Relaxed structures: MgBr2 on Mo0.75W0.25Se2

In the stack, the two sheets are strained by up to about 3% to share a cell.

The stack (Br26Mg13Mo12Se32W4), relaxed in r2SCAN+rVV10:
87
Lattice="13.5114 0 0 -6.7557 11.7012 0 0 0 23.9381" pbc="T T F"
Se -0.001 1.955 7.025
Se 3.375 1.956 7.029
Se 6.759 1.952 7.034
Se 10.127 1.952 7.03
Se -1.689 4.877 7.03
Se 1.688 4.874 7.032
Se 5.067 4.874 7.03
Se 8.447 4.871 7.033
Se -3.369 7.802 7.028
Se -0.001 7.801 7.033
Se 3.379 7.797 7.029
Se 6.756 7.799 7.023
Se -5.065 10.729 7.018
Se -1.686 10.725 7.03
Se 1.686 10.723 7.028
Se 5.064 10.72 7.022
Mo 3.372 0 8.661
Mo -1.693 2.932 8.666
W 1.685 2.926 8.665
Mo 5.066 2.932 8.67
W 8.443 2.924 8.671
Mo -3.371 5.849 8.669
Mo -0.007 5.848 8.671
Mo 3.384 5.844 8.67
Mo 6.753 5.846 8.666
Mo -5.064 8.785 8.657
W -1.686 8.779 8.668
Mo 1.691 8.78 8.669
W 5.069 8.772 8.658
Mo -6.752 11.698 8.655
Mo 0.007 11.698 8.67
Mo 3.371 11.694 8.663
Se -0.005 1.948 10.296
Se 10.129 1.944 10.303
Se 3.367 1.954 10.301
Se 6.757 1.952 10.311
Se -1.691 4.875 10.312
Se 1.686 4.87 10.309
Se 5.071 4.876 10.311
Se 8.447 4.874 10.307
Se -3.374 7.811 10.301
Se -0.002 7.804 10.309
Se 3.388 7.799 10.303
Se 6.761 7.805 10.292
Se -5.07 10.73 10.291
Se -1.693 10.728 10.304
Se 1.692 10.721 10.309
Se 5.069 10.716 10.29
Br 8.102 0.472 13.891
Br 4.476 1.366 13.901
Br 0.844 2.269 13.893
Br 10.707 3.176 13.881
Br 7.062 4.069 13.891
Br 3.427 4.974 13.892
Br -0.205 5.877 13.888
Br -3.852 6.764 13.894
Br 6.017 7.67 13.906
Br 2.384 8.579 13.896
Br -1.252 9.464 13.895
Br -4.883 10.358 13.913
Br 4.987 11.275 13.9
Mg 0.298 0.166 15.409
Mg 10.184 1.08 15.409
Mg 6.557 1.97 15.435
Mg 2.905 2.871 15.432
Mg -0.723 3.77 15.408
Mg 9.152 4.676 15.412
Mg 5.501 5.568 15.43
Mg 1.875 6.479 15.431
Mg -1.775 7.376 15.434
Mg 8.103 8.256 15.438
Mg 4.469 9.17 15.437
Mg 0.824 10.068 15.433
Mg -2.806 10.971 15.434
Br 2.385 0.771 16.961
Br 12.262 1.674 16.952
Br 8.63 2.573 16.959
Br 4.986 3.471 16.963
Br 1.346 4.374 16.959
Br -2.287 5.268 16.954
Br 7.584 6.165 16.964
Br 3.945 7.07 16.967
Br 0.308 7.97 16.965
Br -3.329 8.869 16.969
Br 6.546 9.771 16.965
Br 2.908 10.676 16.959
Br -0.728 11.569 16.966
